Relaxed structures from a DFT study of the gas-phase ligand exchange SiCl(CH3)3 + AlH3 → SiH(CH3)3 + AlH2Cl

They can include metastable forms and fragments. Learned potentials proposed many of the starting structures.

The products' complex (1 Al, 3 C, 1 Cl, 12 H and 1 Si atoms, singlet), relaxed in ωB97X-D3(BJ):
18
pbc="F F F"
C 0.48 -0.521 1.883
H 1.425 -1.06 2.062
H 0.423 0.315 2.596
H -0.355 -1.209 2.084
Si 0.423 0.084 0.129
C 1.704 1.387 -0.233
H 1.583 1.792 -1.25
H 2.714 0.953 -0.159
H 1.64 2.223 0.481
C 0.432 -1.277 -1.133
H -0.379 -1.998 -0.954
H 1.392 -1.815 -1.071
H 0.325 -0.879 -2.152
Cl -2.885 -1.363 0.462
Al -2.565 0.453 -0.611
H -3.242 1.745 -0.002
H -0.883 0.878 0.016
H -2.232 0.291 -2.148

The reactants' complex (1 Al, 3 C, 1 Cl, 12 H and 1 Si atoms, singlet), relaxed in ωB97X-D3(BJ):
18
pbc="F F F"
C 1.902 0.397 0.082
H 2.301 0.991 0.921
H 1.825 1.049 -0.8
H 2.616 -0.412 -0.137
Si 0.241 -0.284 0.533
C 0.32 -1.55 1.887
H 0.667 -1.076 2.82
H -0.67 -1.992 2.076
H 1.021 -2.361 1.635
C -1.047 1.01 0.834
H -0.797 1.56 1.757
H -2.043 0.559 0.958
H -1.093 1.73 0.004
Cl -0.409 -1.414 -1.163
Al -1.165 0.328 -2.757
H -2.621 0.588 -2.165
H -1.003 -0.534 -4.083
H -0.044 1.41 -2.403
